Relaxed point defects in Sr2Sc2O5 (C2/m)

Each is one defect in a periodic cell, named by the atoms that it adds and removes. Nearby atoms may have rearranged, and its site needn't be the most stable one. Unless it was free, the lattice is the bulk crystal's, which may come from another functional.

O in place of one Sc atom (O41Sc15Sr16, charge -1), loosely relaxed in r2SCAN:
72
Lattice="2.4216 8.2987 -5.5996 2.4216 -8.2987 -5.5996 -9.0639 0 -5.4594" pbc="T T T"
O -4.087 -0.012 -16.313
O -3.828 0.381 -13.368
Sr -1.443 0.056 -12.753
O -4.76 0.653 -12.335
Sc -4.648 -4.154 -11.908
O 1.13 -0.001 -11.868
Sc -4.669 4.196 -11.818
O -4.58 -2.157 -11.658
O -4.449 1.974 -11.639
O -4.616 -6.245 -11.476
O -4.645 6.191 -11.36
O -0.829 -2.124 -11.139
O -0.825 2.125 -11.139
O -6.617 4.019 -11.114
O -2.891 -4.164 -10.778
Sc 2.929 -0.012 -10.671
O -2.973 4.091 -10.66
Sc -2.934 -2.002 -10.5
O -2.555 -0.012 -10.481
Sc -2.845 -6.204 -10.363
Sc -2.78 1.937 -10.307
Sc -2.848 6.191 -10.257
Sr -6.059 -1.988 -9.482
Sr -0.27 -0.097 -9.453
Sr -6.081 -6.097 -9.428
Sr -0.331 -3.932 -9.411
Sr -6.077 1.93 -9.393
Sr -0.322 3.935 -9.402
Sr -6.146 6.251 -9.19
O 2.153 -0.062 -8.893
O 2.11 -3.86 -8.707
O -3.727 -2.114 -8.711
O 2.03 3.857 -8.671
O -3.672 -6.199 -8.574
O -3.755 2.015 -8.624
O -3.774 6.265 -8.505
O -0.643 6.086 -8.292
O -0.519 -6.051 -8.21
O -6.277 4.032 -8.098
O -6.346 -4.042 -8.02
O -6.307 -0.065 -7.951
O -0.539 1.896 -7.991
O -0.442 -1.977 -7.889
Sr 1.894 -6.008 -7.5
Sr 1.894 6.026 -7.518
Sr -3.906 -4.088 -7.27
Sr -3.857 -0.075 -7.283
Sr 1.941 1.821 -7.272
Sr -3.886 4.067 -7.298
Sr 2.033 -1.858 -7.204
Sc -1.37 6.179 -6.467
Sc -1.335 -6.182 -6.434
Sc -1.349 -2.071 -6.163
Sc -7.107 -0.03 -6.155
Sc -1.368 2.028 -6.207
O -1.274 4.12 -6.023
O -1.272 -4.146 -5.943
O -1.37 -0.022 -5.726
O 2.416 -4.13 -5.633
O -3.387 -2.131 -5.643
O -3.348 2.052 -5.607
O 2.083 0.013 -5.465
O 0.454 6.216 -5.474
O 0.45 -6.243 -5.394
O -5.327 -0.03 -5.053
O 0.253 2.101 -4.879
Sc 0.476 4.176 -4.874
Sc 0.462 -4.196 -4.817
O 0.27 -2.12 -4.81
Sc 0.33 -0.006 -4.571
Sr -2.858 0.043 -3.673
O -0.493 0.007 -2.738

Sr in place of one O atom (O39Sc16Sr17, charge +2), loosely relaxed in r2SCAN:
72
Lattice="2.4216 8.2987 -5.5996 2.4216 -8.2987 -5.5996 -9.0639 0 -5.4594" pbc="T T T"
Sr -2.595 0.001 -15.361
O -4.531 0 -14.005
Sr -1.01 0 -12.689
Sc -4.735 0.001 -12.047
Sc -4.709 -4.312 -11.899
O -4.591 -2.149 -11.857
O -4.59 2.149 -11.856
Sc -4.707 4.312 -11.894
O 1.144 0 -11.383
O -0.863 -2.126 -11.157
O -0.863 2.126 -11.158
O -6.552 0 -11.124
O -2.914 0 -11.102
O -6.605 -4.203 -10.931
O -6.606 4.203 -10.933
O -2.993 -4.198 -10.744
O -2.992 4.198 -10.74
Sc -2.85 -2.09 -10.611
Sc -2.849 2.089 -10.61
O 2.831 -2.116 -10.507
O 2.832 2.116 -10.507
Sc -2.869 -6.233 -10.414
Sc -2.868 6.233 -10.412
Sc 2.942 0 -10.119
Sr -5.924 -2.05 -9.521
Sr -5.924 2.049 -9.52
Sr -0.366 -4.179 -9.338
Sr -0.479 0 -9.253
Sr -0.364 4.179 -9.339
Sr -6.348 -5.822 -9.016
Sr -6.35 5.822 -9.016
O -3.517 -2.012 -8.795
O -3.516 2.01 -8.794
O -3.924 -6.348 -8.688
O -3.925 6.35 -8.687
O 2.284 -4.239 -8.473
O 1.737 0.001 -8.538
O 2.269 4.239 -8.48
O -5.908 -0.001 -8.256
O -0.529 -2.155 -7.995
O -0.53 2.156 -7.994
O -0.601 -6.245 -7.948
O -6.081 -3.821 -7.933
O -6.076 3.821 -7.934
O -0.605 6.244 -7.947
Sr 1.857 -2.086 -7.355
Sr 1.856 2.087 -7.355
Sr -3.747 -4.069 -7.335
Sr -3.731 -0.001 -7.338
Sr -3.745 4.069 -7.337
Sr 1.802 -6.25 -7.134
Sr 1.8 6.249 -7.135
Sc -7.268 -0.001 -6.947
Sc -1.307 -2.066 -6.227
Sc -1.308 2.066 -6.226
Sc -1.277 -6.217 -6.088
Sc -1.277 6.217 -6.087
O -7.058 -1.866 -5.947
O -7.059 1.865 -5.95
O -1.268 -4.122 -5.788
O -1.247 0 -5.835
O -1.268 4.122 -5.784
O -3.328 -2.061 -5.54
O -3.329 2.061 -5.541
O 0.479 -2.043 -5.165
O 0.479 2.043 -5.164
Sc 0.607 0 -4.845
Sc 0.479 -4.061 -4.723
Sc 0.481 4.06 -4.722
Sr -2.759 0 -3.774
O 0.244 -0.001 -2.891
O -0.203 -0.001 -0.172

Sr in place of one O atom (O39Sc16Sr17, charge +3, atomic moments summing to 0.4 μB), loosely relaxed in r2SCAN:
72
Lattice="2.4216 8.2987 -5.5996 2.4216 -8.2987 -5.5996 -9.0639 0 -5.4594" pbc="T T T"
Sr -2.425 -0.002 -15.405
O -3.959 0 -13.681
Sr -1.307 0 -12.592
Sc -4.688 0 -11.881
Sc -4.673 -4.291 -11.801
Sc -4.674 4.291 -11.802
O -4.582 -2.153 -11.693
O -4.583 2.152 -11.692
O 1.109 0 -11.576
O -0.892 -2.086 -11.129
O -0.893 2.085 -11.13
O -6.6 -4.272 -10.957
O -6.6 4.272 -10.956
O -2.918 -4.197 -10.689
O -2.97 0 -10.744
O -2.918 4.197 -10.691
Sc -2.86 -2.095 -10.449
Sc 2.863 0 -10.42
Sc -2.86 2.095 -10.449
Sc -2.778 -6.165 -10.349
Sc -2.778 6.164 -10.35
Sr -5.99 -2.112 -9.459
Sr -5.989 2.113 -9.459
Sr -0.321 -4.064 -9.347
Sr -0.33 -0.001 -9.332
Sr -0.322 4.063 -9.345
Sr -6.406 -5.93 -8.99
Sr -6.413 5.929 -8.987
O -3.863 -6.34 -8.664
O -3.604 -2.119 -8.673
O -3.602 2.119 -8.672
O -3.863 6.339 -8.664
O 2.154 -4.123 -8.59
O 2.043 -0.002 -8.643
O 2.152 4.124 -8.589
O -5.991 0.001 -8.288
O -0.578 -6.178 -8.086
O -0.577 6.179 -8.087
O -0.502 -2.035 -8
O -0.501 2.033 -8.001
O -6.191 -3.919 -7.911
O -6.189 3.919 -7.91
Sr -3.771 0 -7.411
Sr -3.808 -4.114 -7.285
Sr 1.879 -2.042 -7.309
Sr 1.88 2.04 -7.312
Sr -3.807 4.115 -7.286
Sr 1.802 -6.152 -7.229
Sr 1.803 6.153 -7.228
Sc -7.361 0.001 -6.974
Sc -1.348 -6.198 -6.272
Sc -1.348 6.199 -6.273
Sc -1.327 -2.036 -6.239
Sc -1.328 2.036 -6.241
O -6.882 -1.818 -5.966
O -6.885 1.819 -5.964
O -1.325 -4.114 -5.899
O -1.325 4.113 -5.902
O -1.222 0 -5.79
O 2.449 0 -5.696
O -3.343 -1.96 -5.572
O -3.343 1.96 -5.572
O 0.353 -6.201 -5.132
O 0.461 -2.07 -5.134
O 0.461 2.07 -5.137
O 0.353 6.201 -5.134
Sc 0.431 -4.114 -4.806
Sc 0.597 0.001 -4.819
Sc 0.431 4.114 -4.809
Sr -2.737 0.001 -3.766
O 0.161 0.001 -2.864
O -0.126 0 -0.123

Sr in place of one O atom (O39Sc16Sr17, charge +1, atomic moments summing to 0.6 μB), relaxed in r2SCAN:
72
Lattice="2.4216 8.2987 -5.5996 2.4216 -8.2987 -5.5996 -9.0639 0 -5.4594" pbc="T T T"
Sr -2.621 0.001 -15.351
O -4.568 0 -13.989
Sr -1.001 0.001 -12.727
Sc -4.724 0 -12.026
Sc -4.666 -4.34 -11.838
O -4.585 -2.149 -11.836
O -4.584 2.149 -11.834
Sc -4.664 4.34 -11.831
O 1.155 0 -11.408
O -0.851 -2.116 -11.168
O -0.851 2.116 -11.17
O -6.555 0 -11.137
O -2.902 -0.001 -11.094
O -6.606 -4.191 -10.908
O -6.607 4.191 -10.912
O -2.94 -4.212 -10.704
O -2.939 4.212 -10.698
Sc -2.84 -2.098 -10.612
Sc -2.84 2.097 -10.609
O 2.825 -2.118 -10.513
O 2.825 2.118 -10.514
Sc -2.857 -6.333 -10.404
Sc -2.855 6.335 -10.402
Sc 2.933 0 -10.13
Sr -5.934 -2.062 -9.511
Sr -5.935 2.06 -9.509
Sr -0.399 -4.191 -9.372
Sr -0.395 4.191 -9.37
Sr -0.487 0 -9.276
Sr -6.384 -5.812 -8.976
Sr -6.385 5.813 -8.975
O -3.525 -2.014 -8.802
O -3.526 2.011 -8.801
O -4.002 -6.326 -8.685
O -4.001 6.328 -8.684
O 1.715 0.001 -8.551
O 2.285 -4.227 -8.489
O 2.263 4.228 -8.497
O -5.914 -0.002 -8.304
O -0.532 -2.163 -8.016
O -0.535 2.163 -8.015
O -0.563 -6.218 -7.946
O -6.073 -3.815 -7.896
O -6.066 3.816 -7.899
O -0.566 6.218 -7.945
Sr -3.745 -4.073 -7.352
Sr 1.855 -2.085 -7.361
Sr 1.853 2.087 -7.361
Sr -3.742 4.074 -7.355
Sr -3.746 -0.001 -7.344
Sr 1.845 -6.243 -7.125
Sr 1.844 6.241 -7.125
Sc -7.213 -0.001 -6.922
Sc -1.31 -2.057 -6.244
Sc -1.311 2.057 -6.242
Sc -1.27 -6.216 -6.104
Sc -1.271 6.216 -6.103
O -7.113 -1.883 -5.971
O -7.115 1.883 -5.975
O -1.222 0 -5.859
O -1.282 -4.117 -5.803
O -1.282 4.117 -5.797
O -3.31 -2.027 -5.557
O -3.31 2.027 -5.557
O 0.475 -2.043 -5.174
O 0.475 2.043 -5.172
Sc 0.61 0 -4.835
Sc 0.467 -4.06 -4.737
Sc 0.469 4.06 -4.735
Sr -2.704 0 -3.736
O 0.239 -0.001 -2.889
O -0.224 -0.001 -0.164

Sc in place of one O atom (O39Sc17Sr16, charge +1), loosely relaxed in r2SCAN:
72
Lattice="2.4216 8.2987 -5.5996 2.4216 -8.2987 -5.5996 -9.0639 0 -5.4594" pbc="T T T"
O -4.026 -0.003 -16.297
Sc -2.188 -0.004 -15.096
O -3.677 0 -13.52
Sr -1.319 0.004 -12.53
Sc -4.637 -4.218 -11.787
Sc -4.649 0.001 -11.809
Sc -4.638 4.217 -11.79
O -4.61 -2.082 -11.529
O 1.164 0.001 -11.532
O -4.61 2.081 -11.528
O -0.873 -2.07 -11.187
O -0.872 2.071 -11.183
O -6.654 -4.133 -11.009
O -6.654 4.135 -11.008
O -2.89 -4.197 -10.663
O -2.89 4.196 -10.664
O -2.934 0 -10.584
Sc 2.972 -0.001 -10.457
Sc -2.864 -2.11 -10.38
Sc -2.865 2.112 -10.379
Sr -0.39 -4.1 -9.419
Sr -0.389 4.1 -9.418
Sr -6.038 -2.135 -9.306
Sr -0.246 -0.001 -9.338
Sr -6.038 2.136 -9.308
Sr -6.445 -6.036 -9.171
Sr -6.452 6.034 -9.164
O -4.046 -6.418 -8.83
O -4.05 6.412 -8.836
O 2.132 -4.003 -8.648
O -3.629 -2.177 -8.613
O 2.258 0 -8.648
O -3.63 2.179 -8.612
O 2.135 4.003 -8.645
O -6.015 0.002 -8.228
O -0.502 -6.151 -8.085
O -0.5 6.151 -8.086
O -0.496 -2.025 -8.024
O -0.495 2.024 -8.024
O -6.162 -4.107 -7.922
O -6.164 4.103 -7.919
Sr 1.915 -6.051 -7.355
Sr -3.767 0 -7.444
Sr 1.915 6.052 -7.353
Sr -3.827 -4.242 -7.346
Sr -3.828 4.243 -7.346
Sr 1.868 -2.035 -7.216
Sr 1.868 2.034 -7.216
Sc -7.313 0 -6.761
Sc -1.283 -6.223 -6.305
Sc -1.367 -2.032 -6.26
Sc -1.367 2.032 -6.261
Sc -1.285 6.224 -6.308
O -7.104 -2.025 -6.191
O -7.107 2.025 -6.181
O -1.316 -4.134 -5.938
O -1.318 4.134 -5.941
O -1.222 0 -5.804
O 2.379 0 -5.651
O -3.336 -1.984 -5.616
O -3.336 1.983 -5.614
O 0.466 -6.227 -5.247
O 0.463 6.228 -5.247
O 0.365 -2.066 -5.036
Sc -5.305 -1.948 -4.954
O 0.364 2.067 -5.037
Sc -5.305 1.946 -4.95
Sc 0.423 -4.121 -4.846
Sc 0.421 4.122 -4.849
Sc 0.541 0.001 -4.698
Sr -2.815 0 -3.762
O 0.067 0.001 -2.727

Sc in place of one O atom (O39Sc17Sr16, charge +3), loosely relaxed in r2SCAN:
72
Lattice="2.4216 8.2987 -5.5996 2.4216 -8.2987 -5.5996 -9.0639 0 -5.4594" pbc="T T T"
O -4.145 -0.025 -16.48
Sc -2.412 0.007 -15.362
Sr -4.086 -2.329 -14.494
Sr -4.088 2.335 -14.493
O -3.78 0.004 -13.664
Sr -1.306 0.002 -12.653
Sc -4.598 0.003 -11.879
O 1.162 0.001 -11.815
Sc -4.529 -4.406 -11.668
O -4.515 -2.153 -11.662
O -4.514 2.154 -11.663
Sc -4.525 4.409 -11.671
O -0.836 -2.101 -11.152
O -0.833 2.103 -11.151
O -6.556 -4.259 -10.97
O -6.553 4.268 -10.97
O -2.878 0.001 -10.748
O -2.824 -4.238 -10.557
Sc 2.911 -0.001 -10.625
O -2.825 4.238 -10.554
Sc -2.841 -2.083 -10.435
Sc -2.839 2.086 -10.434
Sc -2.569 -6.262 -10.057
Sc -2.576 6.266 -10.063
Sr -5.988 -2.199 -9.484
Sr -5.988 2.203 -9.486
Sr -0.32 -3.954 -9.389
Sr -0.285 0.002 -9.411
Sr -0.32 3.961 -9.392
O -4.161 -6.566 -8.811
O 2.158 0.002 -8.837
O -4.162 6.576 -8.813
O 2.112 -3.993 -8.711
O -3.662 -2.039 -8.694
O -3.663 2.04 -8.695
O 2.119 3.996 -8.71
O -6.446 0.003 -8.572
O -1.23 -6.106 -8.396
O -1.232 6.108 -8.398
O -0.468 -1.955 -8.001
O -0.467 1.96 -8.002
O -6.136 -3.92 -7.828
O -6.144 3.917 -7.827
Sr 2.033 -5.992 -7.296
Sr -3.763 -3.99 -7.259
Sr 1.907 -1.971 -7.3
Sr -3.996 0.001 -7.337
Sr 1.907 1.974 -7.3
Sr -3.766 3.99 -7.259
Sr 2.028 5.998 -7.29
Sc -7.426 -0.002 -6.904
Sc -1.391 -6.179 -6.405
Sc -1.395 6.18 -6.406
Sc -1.256 -1.952 -6.215
Sc -1.256 1.954 -6.215
O -1.278 -4.093 -6.008
O -6.947 -1.784 -6.012
O -6.98 1.781 -6.002
O -1.281 4.093 -6.007
O 2.484 0.002 -5.841
O -3.257 -1.902 -5.646
O -1.056 0.001 -5.63
O -3.258 1.905 -5.648
O 0.41 -6.213 -5.45
O 0.401 6.211 -5.447
O 0.535 -2.081 -5.042
O 0.536 2.085 -5.04
Sc 0.45 -4.146 -4.91
Sc 0.448 4.149 -4.907
Sc 0.77 0.001 -4.6
Sr -2.616 -0.002 -3.714
O -0.113 0 -2.704

Sc in place of one O atom (O39Sc17Sr16, charge +5), relaxed in r2SCAN:
72
Lattice="2.4216 8.2987 -5.5996 2.4216 -8.2987 -5.5996 -9.0639 0 -5.4594" pbc="T T T"
O -4.1 0.002 -16.464
Sc -2.415 0.004 -15.326
Sr -4.068 -2.349 -14.472
Sr -4.074 2.351 -14.469
O -3.769 0 -13.677
Sr -1.346 0.002 -12.534
Sc -4.627 0.001 -11.898
O 1.153 0 -11.884
Sc -4.55 -4.326 -11.653
O -4.505 -2.185 -11.676
O -4.506 2.187 -11.676
Sc -4.55 4.331 -11.653
O -0.854 -2.07 -11.095
O -0.854 2.071 -11.094
O -6.515 -4.36 -10.984
O -6.516 4.359 -10.983
O -2.967 0 -10.709
Sc 2.912 0.001 -10.683
O -2.83 -4.202 -10.515
O -2.83 4.202 -10.514
Sc -2.85 -2.051 -10.38
Sc -2.852 2.052 -10.381
Sc -2.558 -6.118 -10.054
Sc -2.558 6.119 -10.057
Sr -6.026 -2.186 -9.517
Sr -6.027 2.185 -9.516
Sr -0.279 0.001 -9.379
Sr -0.31 -3.855 -9.34
Sr -0.309 3.854 -9.34
O 2.175 0.002 -8.881
O -4.019 -6.679 -8.756
O -4.013 6.688 -8.759
O 2.128 -3.898 -8.728
O -3.721 -2.037 -8.671
O -3.721 2.037 -8.671
O 2.132 3.895 -8.73
O -6.562 -0.001 -8.575
O -1.131 -6.05 -8.404
O -1.13 6.047 -8.404
O -0.503 -1.907 -7.924
O -0.503 1.907 -7.923
O -6.219 -3.85 -7.807
O -6.219 3.851 -7.807
Sr 1.935 -5.943 -7.441
Sr 1.93 5.938 -7.442
Sr 1.877 -1.922 -7.3
Sr -4.155 0.001 -7.336
Sr 1.876 1.923 -7.298
Sr -3.783 -3.929 -7.216
Sr -3.782 3.925 -7.212
Sc -7.471 -0.003 -6.859
Sc -1.417 -6.178 -6.428
Sc -1.417 6.178 -6.428
Sc -1.297 -1.923 -6.147
Sc -1.296 1.923 -6.146
O -1.347 -4.075 -5.967
O -1.346 4.075 -5.966
O -6.556 -1.514 -5.819
O 2.49 0 -5.821
O -6.545 1.5 -5.816
O -3.352 -1.769 -5.615
O -3.35 1.771 -5.614
O 0.399 -6.215 -5.527
O -1.072 0 -5.516
O 0.399 6.216 -5.524
O 0.522 -2.105 -4.988
O 0.521 2.105 -4.985
Sc 0.424 -4.179 -4.927
Sc 0.425 4.179 -4.925
Sc 0.747 -0.001 -4.54
Sr -2.605 -0.001 -3.606
O -0.202 -0.003 -2.661

Sc in place of one O atom (O39Sc17Sr16, charge +2, atomic moments summing to 0.6 μB), relaxed in r2SCAN:
72
Lattice="2.4216 8.2987 -5.5996 2.4216 -8.2987 -5.5996 -9.0639 0 -5.4594" pbc="T T T"
O -4.037 -0.004 -16.316
Sc -2.278 -0.002 -15.132
O -3.674 0 -13.55
Sr -1.307 0.001 -12.506
Sc -4.661 -4.204 -11.823
Sc -4.662 0 -11.835
Sc -4.661 4.203 -11.828
O -4.609 -2.083 -11.561
O -4.609 2.082 -11.562
O 1.149 0 -11.525
O -0.886 -2.084 -11.178
O -0.885 2.084 -11.177
O -6.652 -4.143 -11.011
O -6.651 4.145 -11.01
O -2.928 -4.202 -10.685
O -2.929 4.202 -10.689
O -2.95 0 -10.613
Sc -2.872 -2.108 -10.395
Sc 2.958 0 -10.445
Sc -2.871 2.109 -10.396
Sr -0.382 -4.093 -9.392
Sr -0.381 4.094 -9.391
Sr -6.025 -2.132 -9.327
Sr -0.251 -0.001 -9.314
Sr -6.024 2.134 -9.33
Sr -6.436 -6.008 -9.183
Sr -6.441 6.006 -9.177
O -3.99 -6.496 -8.842
O -3.993 6.492 -8.846
O 2.145 -4.023 -8.628
O -3.612 -2.179 -8.621
O 2.252 -0.001 -8.639
O -3.611 2.181 -8.621
O 2.147 4.024 -8.625
O -5.993 0.002 -8.227
O -0.552 -6.166 -8.074
O -0.551 6.167 -8.074
O -0.494 -2.023 -8.005
O -0.493 2.022 -8.006
O -6.143 -4.096 -7.938
O -6.146 4.092 -7.934
Sr -3.74 0.001 -7.461
Sr 1.892 -6.071 -7.345
Sr -3.814 -4.231 -7.338
Sr -3.816 4.232 -7.338
Sr 1.892 6.073 -7.343
Sr 1.869 -2.034 -7.218
Sr 1.869 2.033 -7.219
Sc -7.289 0 -6.781
Sc -1.29 -6.212 -6.273
Sc -1.291 6.213 -6.275
O -7.084 -2.02 -6.174
Sc -1.362 -2.03 -6.244
O -7.088 2.019 -6.163
Sc -1.362 2.03 -6.246
O -1.32 -4.128 -5.916
O -1.32 4.128 -5.919
O -1.23 0 -5.777
O -3.349 -1.977 -5.6
O 2.392 0 -5.647
O -3.35 1.976 -5.6
O 0.462 -6.225 -5.226
O 0.46 6.225 -5.227
O 0.375 -2.062 -5.036
Sc -5.306 -1.994 -4.977
Sc -5.305 1.992 -4.973
O 0.375 2.063 -5.037
Sc 0.425 -4.112 -4.834
Sc 0.424 4.112 -4.836
Sc 0.554 0.001 -4.696
Sr -2.807 0 -3.763
O 0.101 0.001 -2.72

Sc in place of one O atom (O39Sc17Sr16, charge +4, atomic moments summing to 0.5 μB), loosely relaxed in r2SCAN:
72
Lattice="2.4216 8.2987 -5.5996 2.4216 -8.2987 -5.5996 -9.0639 0 -5.4594" pbc="T T T"
O -4.129 -0.014 -16.534
Sc -2.432 0 -15.371
Sr -4.079 -2.369 -14.441
Sr -4.076 2.373 -14.442
O -3.822 0.003 -13.726
Sr -1.304 0.002 -12.627
Sc -4.602 0.002 -11.917
O 1.168 0.001 -11.842
O -4.497 -2.184 -11.699
O -4.496 2.189 -11.698
Sc -4.519 -4.442 -11.646
Sc -4.518 4.443 -11.646
O -0.842 -2.091 -11.138
O -0.841 2.094 -11.139
O -6.515 -4.339 -10.968
O -6.513 4.345 -10.967
O -2.906 0.001 -10.775
Sc 2.911 -0.001 -10.636
O -2.817 -4.24 -10.527
O -2.817 4.241 -10.526
Sc -2.843 -2.073 -10.442
Sc -2.842 2.076 -10.44
Sc -2.566 -6.218 -10.036
Sc -2.567 6.221 -10.04
Sr -5.992 -2.19 -9.542
Sr -5.992 2.193 -9.542
Sr -0.322 -3.922 -9.378
Sr -0.31 0 -9.402
Sr -0.322 3.926 -9.378
O 2.123 0 -8.863
O -4.137 -6.603 -8.789
O -4.139 6.604 -8.789
O 2.112 -3.977 -8.722
O -3.684 -2.019 -8.712
O -3.684 2.02 -8.711
O 2.114 3.98 -8.72
O -6.498 0.002 -8.6
O -1.191 -6.087 -8.395
O -1.191 6.09 -8.396
O -0.484 -1.946 -7.98
O -0.484 1.947 -7.982
O -6.181 -3.835 -7.81
O -6.182 3.837 -7.81
Sr 1.972 -5.982 -7.349
Sr 1.895 -1.952 -7.327
Sr -4.088 -0.001 -7.349
Sr 1.894 1.953 -7.329
Sr 1.969 5.987 -7.346
Sr -3.768 -3.93 -7.242
Sr -3.769 3.933 -7.243
Sc -7.466 0.001 -6.922
Sc -1.401 -6.176 -6.406
Sc -1.403 6.178 -6.407
Sc -1.264 -1.939 -6.198
Sc -1.266 1.941 -6.2
O -1.302 -4.082 -5.988
O -1.305 4.083 -5.99
O -6.707 -1.617 -5.906
O 2.505 0.002 -5.859
O -6.726 1.623 -5.904
O -3.298 -1.84 -5.646
O -1.048 0.001 -5.597
O -3.301 1.841 -5.647
O 0.403 -6.211 -5.465
O 0.399 6.211 -5.466
O 0.556 -2.092 -5.052
O 0.555 2.095 -5.054
Sc 0.444 -4.156 -4.914
Sc 0.443 4.158 -4.916
Sc 0.774 0.002 -4.602
Sr -2.598 0.001 -3.686
O -0.154 0.002 -2.719

Sc in place of one Sr atom (O40Sc17Sr15, charge +1), loosely relaxed in r2SCAN:
72
Lattice="2.4216 8.2987 -5.5996 2.4216 -8.2987 -5.5996 -9.0639 0 -5.4594" pbc="T T T"
O -4.193 0.012 -16.609
O -3.678 -0.007 -13.495
Sc -1.742 -0.039 -12.879
Sc -4.659 -0.004 -11.781
O 1.008 -0.003 -11.832
Sc -4.591 4.212 -11.662
Sc -4.59 -4.225 -11.644
O -4.586 2.076 -11.461
O -4.59 -2.085 -11.441
O -4.523 -6.239 -11.166
O -4.56 6.237 -11.215
O -6.62 -4.21 -11.055
O -0.882 -2.101 -11.097
O -6.631 -0.003 -11.06
O -0.87 2.121 -11.047
O -6.617 4.188 -11.048
O -2.769 0 -10.91
Sc 2.849 0.006 -10.7
O -2.883 -4.165 -10.417
O -2.898 4.168 -10.442
Sc -2.834 -2.065 -10.33
Sc -2.832 2.066 -10.34
Sc -2.665 -6.262 -10
Sc -2.69 6.251 -10.01
Sr -0.3 -4.019 -9.471
Sr -0.269 0.013 -9.516
Sr -0.296 4.025 -9.464
Sr -6.118 -2.054 -9.302
Sr -6.114 2.051 -9.309
Sr -6.117 -6.209 -9.201
Sr -6.141 6.196 -9.213
O 2.097 -4.055 -8.777
O 2.251 0 -8.828
O 2.106 4.068 -8.778
O -3.725 -1.954 -8.607
O -3.717 1.955 -8.615
O -1.062 -6.144 -8.489
O -1.137 6.125 -8.478
O -3.867 6.544 -8.301
O -3.802 -6.587 -8.246
O -0.46 -1.985 -8.107
O -0.439 1.996 -8.075
O -6.224 -4.064 -7.86
O -6.434 0.007 -7.864
O -6.241 4.048 -7.847
Sr 2.053 -6.181 -7.393
Sr 2.11 6.184 -7.364
Sr 1.916 -2.051 -7.339
Sr 1.929 2.053 -7.333
Sr -3.858 -4.009 -7.221
Sr -3.935 0.001 -7.15
Sr -3.861 4.023 -7.24
Sc -1.553 -6.247 -6.566
Sc -1.524 6.236 -6.536
Sc -1.344 -2.05 -6.364
Sc -1.347 2.046 -6.346
O -1.327 -4.146 -6.135
O -1.326 4.143 -6.107
Sc -7.005 0.007 -5.979
O -1.283 -0.002 -5.925
O -3.338 2.077 -5.654
O 0.319 -6.252 -5.59
O -3.322 -2.08 -5.639
O 0.355 6.25 -5.584
O 0.404 -2.094 -5.199
O 0.401 2.086 -5.172
Sc 0.42 -4.216 -4.999
Sc 0.423 4.204 -4.989
O -5.196 -0.006 -4.913
Sc 0.437 -0.005 -4.81
Sr -2.755 -0.022 -3.851
O -0.47 -0.015 -3.055

One interstitial H atom (HO40Sc16Sr16, charge -1), loosely relaxed in r2SCAN:
73
Lattice="2.4216 8.2987 -5.5996 2.4216 -8.2987 -5.5996 -9.0639 0 -5.4594" pbc="T T T"
H -2.34 -0.01 -15.121
O -4.145 0.002 -13.422
Sr -1.576 -0.001 -12.836
O 0.998 0.008 -11.899
Sc -4.663 -4.13 -11.694
Sc -4.667 4.148 -11.707
Sc -4.713 0.006 -11.598
O -4.579 -6.197 -11.281
O -4.642 -2.076 -11.268
O -4.647 2.092 -11.291
O -4.589 6.218 -11.299
O -0.973 -2.056 -11.122
O -0.969 2.08 -11.114
Sc 2.714 0.014 -10.701
O -2.931 4.168 -10.562
O -2.924 -4.146 -10.544
O -2.932 0.012 -10.515
Sc -2.753 -6.232 -10.237
Sc -2.855 -2.075 -10.203
Sc -2.863 2.099 -10.217
Sc -2.762 6.251 -10.248
Sr -0.362 0.016 -9.581
Sr -0.296 -4.083 -9.486
Sr -0.292 4.11 -9.48
Sr -6.27 6.363 -9.358
Sr -6.261 -6.346 -9.35
Sr -6.173 -2.097 -9.217
Sr -6.181 2.124 -9.227
O 1.98 0.017 -8.877
O 2.114 -4.06 -8.785
O 2.125 4.076 -8.786
O -3.757 -2.087 -8.46
O -3.775 2.12 -8.482
O -3.068 -6.212 -8.275
O -3.035 6.222 -8.281
O -0.268 -6.175 -8.238
O -0.552 -2.014 -8.173
O -0.552 2.04 -8.163
O -0.242 6.186 -8.213
O -6.273 -4.222 -7.899
O -6.327 0.014 -7.852
O -6.28 4.247 -7.891
Sr 1.95 -6.209 -7.429
Sr 1.88 -2.005 -7.423
Sr 1.88 2.029 -7.417
Sr 1.964 6.226 -7.423
Sr -3.924 -4.143 -7.168
Sr -3.904 0.022 -7.244
Sr -3.925 4.165 -7.167
Sc -1.496 -6.207 -6.696
Sc -1.486 6.224 -6.69
Sc -1.416 -2.071 -6.419
Sc -1.411 2.092 -6.408
O -1.366 -4.156 -6.164
O -1.362 4.178 -6.151
Sc -7.064 0.013 -5.974
O -1.399 0.01 -6.028
O 2.398 -4.176 -5.614
O 2.359 0.007 -5.616
O -3.338 2.179 -5.558
O 2.399 4.191 -5.607
O -3.335 -2.16 -5.536
O 0.315 -6.23 -5.397
O 0.329 6.254 -5.375
O 0.338 -2.083 -5.319
O 0.341 2.1 -5.307
O -5.099 0.01 -5.11
Sc 0.393 -4.202 -5.015
Sc 0.387 0.006 -4.952
Sc 0.393 4.221 -5.01
Sr -2.74 -0.006 -3.818
O -0.323 0.007 -3.166
O -0.105 0.016 -0.092
